Relaxed structures from a DFT study of V on Co's site at the basal ⟨a⟩ edge dislocation in Co (P63/mmc)

They can include metastable forms and reference structures, such as a clean host or a free molecule. Learned potentials proposed many of the starting structures, and made any amorphous part.

The defect in the dipole's cell (Co743V, net moment 1229.9 μB), relaxed in RPBE with the first 506 atoms held:
744
Lattice="39.1538 0 0 0.0682 24.4975 2.1788 0 0 8.7151" pbc="T T T"
Co 9.427 5.296 0.511
Co 12.111 5.293 0.528
Co 4.012 5.225 0.642
Co 6.728 5.303 0.561
Co 14.832 5.261 0.603
Co 19.924 0.987 0.742
Co 38.115 0.956 0.746
Co 1.569 1.085 0.725
Co 17.309 1.12 0.718
Co 4.181 1.202 0.7
Co 14.694 1.227 0.691
Co 6.795 1.272 0.68
Co 9.428 1.291 0.673
Co 12.07 1.279 0.676
Co 25.227 4.828 0.71
Co 27.77 4.785 0.712
Co 30.311 4.782 0.713
Co 32.853 4.818 0.712
Co 22.678 4.904 0.705
Co 35.397 4.888 0.71
Co 20.113 5.01 0.694
Co 37.952 4.985 0.704
Co 1.378 5.101 0.686
Co 17.511 5.135 0.667
Co 5.88 9.446 0.857
Co 10.704 9.447 0.927
Co 8.297 9.457 0.914
Co 13.114 9.45 0.887
Co 8.098 3.301 1.234
Co 10.758 3.294 1.22
Co 2.815 3.167 1.345
Co 16.056 3.208 1.316
Co 5.452 3.277 1.287
Co 13.414 3.287 1.257
Co 21.295 2.939 1.408
Co 36.756 2.914 1.421
Co 0.197 3.033 1.391
Co 18.688 3.068 1.37
Co 26.546 6.84 1.409
Co 29.05 6.818 1.407
Co 31.555 6.834 1.409
Co 24.046 6.899 1.417
Co 34.058 6.886 1.416
Co 21.556 6.989 1.432
Co 36.555 6.968 1.428
Co 39.034 7.077 1.449
Co 21.711 11.099 1.433
Co 36.426 11.074 1.426
Co 19.091 7.109 1.463
Co 2.326 7.209 1.496
Co 16.668 7.256 1.538
Co 19.27 11.233 1.478
Co 38.873 11.199 1.466
Co 2.159 11.333 1.507
Co 16.831 11.371 1.524
Co 38.774 15.333 1.453
Co 19.377 15.364 1.459
Co 2.073 15.455 1.482
Co 4.541 15.55 1.504
Co 16.923 15.485 1.489
Co 7.018 15.61 1.521
Co 9.498 15.634 1.53
Co 11.977 15.621 1.527
Co 14.454 15.571 1.511
Co 4.726 7.351 1.606
Co 4.603 11.448 1.552
Co 7.053 11.51 1.598
Co 9.497 11.519 1.625
Co 11.937 11.513 1.614
Co 14.385 11.471 1.573
Co 7.105 7.394 1.748
Co 14.284 7.38 1.679
Co 9.499 7.357 1.81
Co 11.901 7.366 1.789
Co 8.084 5.301 2.708
Co 10.768 5.293 2.689
Co 13.466 5.29 2.739
Co 2.685 5.163 2.847
Co 16.184 5.202 2.819
Co 5.364 5.279 2.782
Co 24.104 8.946 2.848
Co 26.58 8.887 2.831
Co 29.059 8.865 2.824
Co 31.539 8.88 2.83
Co 34.017 8.931 2.846
Co 0.264 1.021 2.915
Co 2.875 1.147 2.892
Co 18.617 1.054 2.909
Co 5.487 1.244 2.867
Co 16.001 1.18 2.883
Co 8.109 1.286 2.854
Co 10.75 1.288 2.852
Co 13.384 1.26 2.861
Co 26.499 4.802 2.89
Co 29.041 4.779 2.891
Co 31.582 4.795 2.891
Co 34.124 4.849 2.89
Co 23.953 4.862 2.887
Co 36.673 4.933 2.886
Co 0.084 5.042 2.875
Co 21.398 4.954 2.88
Co 18.818 5.07 2.862
Co 21.639 9.041 2.872
Co 36.488 9.019 2.867
Co 38.945 9.135 2.894
Co 19.189 9.169 2.905
Co 2.234 9.27 2.934
Co 19.297 13.301 2.887
Co 38.848 13.268 2.879
Co 2.138 13.397 2.919
Co 16.854 13.429 2.932
Co 2 17.507 2.923
Co 17 17.535 2.927
Co 4.494 17.596 2.936
Co 14.507 17.618 2.94
Co 6.996 17.656 2.944
Co 9.501 17.681 2.947
Co 12.005 17.668 2.946
Co 1.774 21.559 2.94
Co 17.234 21.588 2.938
Co 4.356 21.657 2.92
Co 6.929 21.723 2.91
Co 12.077 21.736 2.91
Co 14.652 21.68 2.919
Co 9.502 21.751 2.907
Co 16.754 9.315 2.956
Co 4.665 9.403 2.997
Co 14.325 9.43 3.032
Co 4.591 13.5 2.958
Co 14.402 13.522 2.971
Co 7.047 13.562 2.987
Co 9.499 13.581 2.998
Co 11.949 13.57 2.994
Co 9.501 9.449 3.107
Co 7.091 9.462 3.068
Co 11.908 9.45 3.091
Co 6.774 3.299 3.437
Co 9.428 3.297 3.399
Co 12.088 3.293 3.412
Co 1.503 3.099 3.549
Co 17.375 3.14 3.523
Co 4.133 3.23 3.496
Co 14.736 3.26 3.465
Co 22.59 2.884 3.6
Co 35.466 2.864 3.609
Co 19.995 3.001 3.57
Co 38.051 2.971 3.586
Co 27.798 6.824 3.586
Co 30.302 6.821 3.586
Co 22.799 6.94 3.602
Co 25.295 6.865 3.591
Co 32.807 6.855 3.591
Co 35.308 6.923 3.6
Co 20.319 7.046 3.622
Co 37.798 7.02 3.615
Co 1.109 7.141 3.646
Co 22.936 11.042 3.591
Co 35.2 11.022 3.585
Co 37.65 11.134 3.625
Co 20.49 11.164 3.634
Co 0.845 15.397 3.647
Co 3.142 19.59 3.646
Co 15.861 19.616 3.647
Co 5.689 19.667 3.643
Co 8.231 19.712 3.642
Co 10.772 19.718 3.642
Co 13.314 19.685 3.644
Co 0.411 23.512 3.613
Co 18.601 23.545 3.607
Co 3.012 23.633 3.595
Co 5.606 23.722 3.579
Co 13.402 23.739 3.573
Co 15.998 23.662 3.589
Co 8.2 23.768 3.565
Co 10.802 23.773 3.561
Co 17.873 7.18 3.671
Co 3.531 7.281 3.721
Co 0.939 11.266 3.665
Co 18.051 11.304 3.68
Co 3.38 11.396 3.708
Co 15.61 11.429 3.727
Co 18.152 15.428 3.654
Co 3.305 15.506 3.672
Co 15.69 15.533 3.68
Co 5.779 15.585 3.692
Co 8.258 15.627 3.706
Co 10.738 15.632 3.709
Co 13.216 15.601 3.699
Co 0.583 19.487 3.654
Co 18.421 19.517 3.656
Co 15.473 7.331 3.782
Co 5.828 11.487 3.755
Co 8.277 11.519 3.794
Co 10.717 11.517 3.803
Co 13.16 11.499 3.775
Co 5.916 7.396 3.861
Co 13.095 7.382 3.925
Co 8.299 7.373 3.97
Co 10.701 7.354 3.988
Co 6.728 5.302 4.919
Co 9.427 5.296 4.868
Co 12.111 5.294 4.886
Co 14.694 1.227 5.049
Co 6.795 1.272 5.037
Co 9.428 1.291 5.031
Co 12.07 1.279 5.034
Co 1.378 5.101 5.043
Co 17.511 5.135 5.024
Co 4.011 5.226 4.999
Co 14.831 5.261 4.96
Co 25.342 8.911 5.017
Co 27.82 8.871 5.004
Co 30.299 8.868 5.004
Co 32.779 8.901 5.016
Co 22.87 8.989 5.038
Co 35.254 8.971 5.035
Co 20.517 13.23 5.044
Co 37.628 13.2 5.037
Co 19.924 0.987 5.099
Co 38.115 0.956 5.104
Co 1.569 1.085 5.083
Co 17.309 1.12 5.075
Co 4.181 1.202 5.058
Co 25.227 4.828 5.067
Co 27.77 4.785 5.07
Co 30.311 4.782 5.07
Co 32.853 4.818 5.07
Co 22.678 4.904 5.063
Co 35.397 4.888 5.068
Co 20.113 5.01 5.052
Co 37.952 4.985 5.061
Co 20.412 9.102 5.065
Co 37.719 9.074 5.058
Co 1.014 9.201 5.09
Co 17.97 9.241 5.106
Co 3.45 9.34 5.14
Co 0.915 13.334 5.078
Co 18.077 13.368 5.088
Co 3.363 13.453 5.117
Co 15.628 13.481 5.131
Co 0.76 17.452 5.092
Co 18.241 17.482 5.096
Co 3.245 17.555 5.109
Co 5.744 17.63 5.119
Co 13.257 17.647 5.123
Co 15.755 17.58 5.113
Co 8.248 17.673 5.125
Co 10.753 17.679 5.126
Co 0.477 21.499 5.134
Co 18.531 21.53 5.132
Co 3.067 21.612 5.108
Co 15.941 21.639 5.106
Co 5.642 21.695 5.093
Co 8.215 21.742 5.087
Co 10.789 21.749 5.087
Co 13.364 21.713 5.092
Co 5.88 9.446 5.214
Co 15.539 9.382 5.171
Co 13.114 9.45 5.245
Co 5.819 13.536 5.153
Co 8.274 13.576 5.174
Co 10.724 13.579 5.176
Co 13.175 13.552 5.164
Co 10.704 9.447 5.285
Co 8.297 9.457 5.272
Co 5.452 3.278 5.645
Co 8.099 3.301 5.591
Co 10.759 3.294 5.577
Co 13.414 3.287 5.615
Co 0.197 3.033 5.748
Co 18.688 3.068 5.727
Co 2.815 3.167 5.703
Co 16.056 3.208 5.674
Co 6.902 23.75 5.75
Co 9.5 23.775 5.739
Co 12.103 23.761 5.744
Co 21.295 2.939 5.766
Co 36.756 2.914 5.778
Co 26.546 6.84 5.767
Co 29.05 6.818 5.765
Co 31.555 6.834 5.767
Co 24.046 6.899 5.774
Co 34.058 6.886 5.774
Co 21.556 6.989 5.789
Co 36.555 6.968 5.786
Co 19.091 7.109 5.82
Co 39.034 7.077 5.806
Co 21.711 11.099 5.791
Co 36.426 11.074 5.784
Co 19.27 11.233 5.835
Co 38.873 11.199 5.823
Co 38.774 15.333 5.81
Co 19.377 15.364 5.816
Co 2.073 15.455 5.839
Co 16.923 15.485 5.847
Co 1.865 19.542 5.828
Co 4.416 19.633 5.823
Co 17.138 19.57 5.829
Co 6.96 19.694 5.821
Co 9.501 19.72 5.82
Co 12.043 19.706 5.822
Co 14.587 19.655 5.824
Co 38.261 23.447 5.803
Co 19.906 23.478 5.797
Co 1.712 23.575 5.783
Co 17.298 23.608 5.777
Co 4.309 23.683 5.766
Co 14.7 23.706 5.76
Co 2.326 7.209 5.854
Co 16.668 7.256 5.895
Co 2.159 11.333 5.865
Co 4.603 11.448 5.91
Co 16.831 11.371 5.882
Co 14.385 11.471 5.93
Co 4.541 15.55 5.861
Co 7.018 15.61 5.879
Co 9.498 15.634 5.888
Co 11.977 15.621 5.884
Co 14.454 15.571 5.869
Co 4.726 7.352 5.964
Co 14.284 7.38 6.036
Co 7.053 11.51 5.956
Co 9.497 11.519 5.982
Co 11.937 11.513 5.972
Co 7.105 7.393 6.106
Co 11.901 7.366 6.147
Co 9.498 7.357 6.167
Co 10.768 5.293 7.047
Co 5.364 5.28 7.14
Co 8.084 5.301 7.065
Co 13.467 5.29 7.097
Co 2.875 1.147 7.249
Co 5.487 1.244 7.225
Co 16.001 1.18 7.24
Co 8.109 1.286 7.211
Co 10.75 1.288 7.21
Co 13.385 1.26 7.218
Co 26.499 4.802 7.247
Co 29.041 4.779 7.249
Co 31.582 4.795 7.249
Co 34.124 4.849 7.248
Co 23.953 4.862 7.244
Co 36.673 4.933 7.244
Co 0.084 5.042 7.233
Co 21.398 4.954 7.237
Co 18.818 5.07 7.22
Co 2.685 5.163 7.205
Co 16.184 5.202 7.176
Co 24.104 8.946 7.205
Co 26.58 8.887 7.188
Co 29.059 8.865 7.181
Co 31.539 8.88 7.188
Co 34.017 8.931 7.204
Co 21.639 9.041 7.229
Co 36.488 9.019 7.225
Co 19.297 13.3 7.245
Co 38.848 13.268 7.237
Co 0.264 1.021 7.273
Co 18.617 1.054 7.266
Co 38.945 9.135 7.252
Co 19.189 9.169 7.262
Co 2.234 9.27 7.291
Co 16.754 9.314 7.314
Co 2.138 13.397 7.276
Co 16.854 13.429 7.289
Co 4.591 13.5 7.315
Co 14.402 13.522 7.328
Co 7.047 13.562 7.345
Co 2 17.507 7.28
Co 17.001 17.535 7.285
Co 4.494 17.596 7.293
Co 14.507 17.618 7.297
Co 6.996 17.656 7.302
Co 9.501 17.681 7.305
Co 12.005 17.668 7.304
Co 1.774 21.558 7.298
Co 17.234 21.588 7.296
Co 4.356 21.658 7.278
Co 6.929 21.723 7.268
Co 12.077 21.736 7.267
Co 14.652 21.68 7.276
Co 9.502 21.751 7.265
Co 4.665 9.403 7.354
Co 14.325 9.43 7.389
Co 7.091 9.461 7.426
Co 11.908 9.45 7.449
Co 9.499 13.581 7.356
Co 11.949 13.57 7.351
Co 9.501 9.449 7.464
Co 6.773 3.299 7.794
Co 9.428 3.296 7.756
Co 12.088 3.293 7.769
Co 14.736 3.26 7.823
Co 19.995 3.001 7.927
Co 38.051 2.971 7.944
Co 1.503 3.099 7.906
Co 17.375 3.14 7.881
Co 4.133 3.23 7.853
Co 27.798 6.824 7.944
Co 30.302 6.821 7.944
Co 25.295 6.865 7.948
Co 32.807 6.855 7.948
Co 22.936 11.042 7.948
Co 35.2 11.022 7.943
Co 5.605 23.722 7.937
Co 13.402 23.739 7.93
Co 15.998 23.662 7.947
Co 8.2 23.768 7.922
Co 10.802 23.773 7.919
Co 22.59 2.884 7.958
Co 35.466 2.864 7.967
Co 22.799 6.94 7.959
Co 35.308 6.923 7.958
Co 20.319 7.046 7.98
Co 37.798 7.02 7.973
Co 1.109 7.141 8.003
Co 17.873 7.18 8.028
Co 37.65 11.134 7.982
Co 20.49 11.164 7.992
Co 0.939 11.266 8.022
Co 18.051 11.304 8.037
Co 0.845 15.397 8.005
Co 18.152 15.428 8.011
Co 3.305 15.506 8.03
Co 15.69 15.532 8.037
Co 5.779 15.585 8.049
Co 0.583 19.487 8.012
Co 18.421 19.517 8.013
Co 3.142 19.59 8.003
Co 15.861 19.616 8.005
Co 5.689 19.667 8
Co 8.231 19.712 7.999
Co 10.772 19.718 8
Co 13.314 19.685 8.001
Co 0.411 23.512 7.971
Co 18.601 23.545 7.965
Co 3.012 23.633 7.953
Co 3.531 7.281 8.078
Co 15.473 7.33 8.139
Co 3.38 11.396 8.066
Co 15.61 11.429 8.085
Co 5.828 11.487 8.112
Co 13.16 11.5 8.132
Co 8.258 15.627 8.063
Co 10.738 15.632 8.067
Co 13.216 15.601 8.056
Co 5.916 7.397 8.218
Co 8.276 11.519 8.152
Co 10.717 11.517 8.16
Co 8.298 7.372 8.327
Co 10.701 7.354 8.346
Co 13.095 7.382 8.282
Co 25.342 8.911 9.374
Co 27.82 8.871 9.362
Co 30.299 8.868 9.361
Co 32.779 8.901 9.373
Co 22.87 8.989 9.395
Co 35.254 8.971 9.392
Co 20.412 9.102 9.423
Co 37.719 9.074 9.416
Co 1.014 9.201 9.448
Co 20.517 13.23 9.401
Co 37.628 13.2 9.395
Co 0.915 13.334 9.435
Co 18.077 13.368 9.446
Co 0.76 17.452 9.449
Co 5.642 21.695 9.45
Co 8.215 21.742 9.444
Co 10.789 21.749 9.444
Co 13.364 21.713 9.449
Co 17.97 9.241 9.464
Co 3.45 9.34 9.498
Co 15.539 9.382 9.529
Co 3.363 13.453 9.475
Co 5.819 13.536 9.511
Co 15.628 13.481 9.489
Co 8.274 13.576 9.531
Co 10.724 13.579 9.534
Co 13.175 13.551 9.521
Co 18.241 17.482 9.453
Co 3.245 17.555 9.466
Co 5.744 17.63 9.477
Co 13.257 17.647 9.48
Co 15.755 17.58 9.471
Co 8.248 17.673 9.482
Co 10.753 17.679 9.484
Co 0.477 21.499 9.492
Co 18.531 21.53 9.49
Co 3.066 21.612 9.465
Co 15.941 21.639 9.463
Co 1.712 23.575 10.14
Co 17.298 23.608 10.134
Co 4.309 23.683 10.124
Co 6.902 23.75 10.108
Co 14.7 23.706 10.117
Co 9.5 23.776 10.097
Co 12.103 23.761 10.102
Co 1.865 19.542 10.185
Co 4.416 19.632 10.18
Co 17.138 19.57 10.187
Co 6.96 19.694 10.178
Co 9.501 19.72 10.178
Co 12.043 19.706 10.179
Co 14.587 19.655 10.181
Co 38.261 23.447 10.16
Co 19.906 23.478 10.154
Co 27.725 0.727 0.791
Co 30.326 0.723 0.791
Co 25.125 0.776 0.776
Co 32.924 0.763 0.778
Co 35.516 0.842 0.763
Co 22.529 0.864 0.76
Co 24.245 15.09 1.345
Co 33.905 15.072 1.341
Co 29.031 2.747 1.447
Co 23.881 2.838 1.431
Co 26.457 2.773 1.443
Co 31.604 2.765 1.446
Co 34.177 2.823 1.438
Co 26.615 10.936 1.365
Co 29.065 10.917 1.356
Co 31.517 10.928 1.364
Co 24.161 10.996 1.393
Co 33.972 10.98 1.389
Co 21.816 15.222 1.414
Co 36.335 15.196 1.409
Co 29.078 17.124 2.537
Co 26.689 17.131 2.592
Co 31.467 17.124 2.59
Co 26.628 12.989 2.75
Co 29.07 12.976 2.731
Co 31.512 12.981 2.748
Co 24.305 17.138 2.721
Co 33.851 17.12 2.716
Co 24.179 13.047 2.794
Co 33.962 13.03 2.791
Co 36.407 13.135 2.837
Co 21.736 13.161 2.842
Co 21.912 17.283 2.844
Co 36.244 17.257 2.84
Co 23.829 0.813 2.948
Co 21.228 0.922 2.93
Co 36.815 0.896 2.934
Co 19.475 17.421 2.902
Co 38.68 17.391 2.898
Co 26.424 0.749 2.965
Co 29.026 0.72 2.971
Co 31.626 0.74 2.966
Co 34.219 0.795 2.95
Co 22.458 21.326 3.02
Co 35.706 21.302 3.02
Co 38.329 21.435 2.973
Co 19.833 21.465 2.971
Co 25.096 21.226 3.076
Co 27.733 21.214 3.112
Co 30.434 21.209 3.113
Co 33.069 21.211 3.077
Co 27.872 15.046 3.433
Co 30.277 15.043 3.432
Co 27.84 10.922 3.537
Co 30.29 10.918 3.537
Co 32.689 15.042 3.483
Co 25.46 15.055 3.486
Co 25.169 2.802 3.617
Co 27.745 2.755 3.625
Co 30.318 2.751 3.626
Co 32.891 2.79 3.621
Co 32.744 10.949 3.553
Co 25.388 10.96 3.555
Co 35.118 15.128 3.557
Co 23.031 15.15 3.562
Co 20.599 15.295 3.617
Co 37.552 15.265 3.612
Co 21.213 23.412 3.629
Co 36.956 23.384 3.635
Co 34.502 19.246 3.728
Co 23.655 19.267 3.727
Co 21.006 19.397 3.676
Co 37.151 19.369 3.676
Co 26.444 23.234 3.679
Co 29.087 23.194 3.684
Co 31.73 23.225 3.681
Co 23.827 23.296 3.655
Co 34.345 23.277 3.659
Co 26.349 19.203 3.805
V 29.079 19.227 3.829
Co 31.809 19.194 3.806
Co 27.871 17.115 4.744
Co 30.284 17.114 4.743
Co 25.489 17.108 4.826
Co 32.666 17.096 4.823
Co 25.403 13.01 4.949
Co 27.85 12.979 4.914
Co 30.29 12.976 4.913
Co 32.738 12.997 4.946
Co 22.956 13.097 4.997
Co 35.187 13.076 4.993
Co 23.11 17.206 4.97
Co 35.046 17.183 4.966
Co 27.725 0.728 5.149
Co 30.326 0.724 5.15
Co 25.126 0.774 5.134
Co 32.924 0.761 5.136
Co 35.516 0.841 5.12
Co 22.529 0.863 5.117
Co 37.458 17.326 5.054
Co 20.698 17.355 5.058
Co 34.385 21.243 5.227
Co 23.78 21.262 5.226
Co 21.143 21.395 5.172
Co 37.02 21.368 5.173
Co 26.437 21.199 5.28
Co 29.083 21.206 5.325
Co 31.729 21.19 5.28
Co 26.665 15.039 5.636
Co 29.074 15.047 5.606
Co 31.484 15.031 5.634
Co 26.615 10.935 5.723
Co 29.065 10.917 5.714
Co 31.517 10.928 5.721
Co 33.972 10.98 5.746
Co 24.245 15.089 5.703
Co 33.905 15.072 5.699
Co 29.031 2.748 5.805
Co 23.881 2.838 5.789
Co 26.457 2.772 5.801
Co 31.605 2.764 5.803
Co 34.177 2.823 5.795
Co 24.161 10.996 5.75
Co 21.816 15.222 5.772
Co 36.335 15.195 5.767
Co 38.449 19.429 5.841
Co 19.709 19.459 5.843
Co 33.037 23.236 5.848
Co 22.521 23.348 5.821
Co 25.137 23.25 5.845
Co 35.65 23.324 5.825
Co 25.019 19.218 5.95
Co 22.322 19.331 5.876
Co 35.835 19.306 5.876
Co 27.762 23.215 5.859
Co 30.413 23.21 5.86
Co 27.724 19.195 6.034
Co 30.435 19.191 6.033
Co 33.137 19.203 5.95
Co 26.678 17.115 6.945
Co 29.078 17.145 6.897
Co 31.477 17.108 6.943
Co 26.628 12.987 7.108
Co 29.07 12.977 7.088
Co 31.512 12.979 7.106
Co 33.963 13.03 7.149
Co 24.302 17.139 7.079
Co 33.854 17.122 7.075
Co 24.179 13.047 7.152
Co 36.407 13.135 7.195
Co 21.736 13.161 7.199
Co 21.91 17.282 7.202
Co 36.246 17.256 7.198
Co 26.424 0.747 7.322
Co 29.026 0.722 7.33
Co 31.626 0.738 7.323
Co 23.827 0.814 7.304
Co 34.22 0.797 7.307
Co 21.227 0.922 7.288
Co 36.815 0.896 7.291
Co 19.475 17.421 7.26
Co 38.681 17.391 7.256
Co 38.329 21.435 7.33
Co 19.833 21.465 7.329
Co 25.098 21.224 7.432
Co 33.068 21.209 7.432
Co 22.458 21.326 7.377
Co 35.706 21.302 7.377
Co 27.751 21.2 7.49
Co 30.416 21.195 7.49
Co 27.871 15.045 7.79
Co 30.278 15.041 7.79
Co 32.691 15.04 7.842
Co 25.458 15.052 7.845
Co 27.841 10.922 7.895
Co 30.29 10.918 7.894
Co 32.744 10.949 7.911
Co 25.388 10.961 7.913
Co 35.119 15.128 7.915
Co 23.031 15.15 7.919
Co 25.169 2.802 7.974
Co 27.744 2.755 7.982
Co 30.318 2.751 7.984
Co 32.891 2.79 7.979
Co 20.598 15.294 7.975
Co 37.553 15.265 7.97
Co 21.008 19.397 8.034
Co 37.15 19.369 8.033
Co 26.447 23.228 8.032
Co 29.088 23.202 8.037
Co 31.727 23.219 8.034
Co 23.828 23.295 8.013
Co 34.344 23.276 8.017
Co 21.213 23.412 7.987
Co 36.956 23.384 7.992
Co 34.5 19.247 8.086
Co 23.656 19.268 8.086
Co 26.368 19.202 8.161
Co 29.079 19.203 8.199
Co 31.789 19.193 8.161
Co 27.879 17.133 9.087
Co 30.277 17.129 9.086
Co 25.493 17.108 9.184
Co 32.662 17.096 9.181
Co 25.404 13.011 9.308
Co 27.849 12.98 9.272
Co 30.291 12.976 9.271
Co 32.737 12.999 9.305
Co 23.112 17.208 9.328
Co 35.044 17.185 9.324
Co 22.956 13.097 9.355
Co 35.186 13.076 9.351
Co 37.457 17.326 9.412
Co 20.698 17.355 9.416
Co 21.142 21.396 9.529
Co 37.021 21.368 9.531
Co 26.416 21.205 9.638
Co 31.751 21.196 9.639
Co 34.388 21.246 9.584
Co 23.777 21.266 9.583
Co 29.083 21.193 9.685
Co 26.667 15.047 9.994
Co 29.074 15.04 9.958
Co 31.482 15.04 9.992
Co 22.322 19.332 10.234
Co 35.835 19.307 10.234
Co 38.449 19.429 10.199
Co 19.709 19.459 10.2
Co 27.766 23.212 10.212
Co 30.409 23.208 10.213
Co 33.037 23.241 10.206
Co 22.521 23.349 10.178
Co 25.136 23.255 10.203
Co 35.65 23.325 10.183
Co 25.016 19.219 10.304
Co 27.707 19.2 10.343
Co 30.45 19.196 10.343
Co 33.141 19.205 10.305
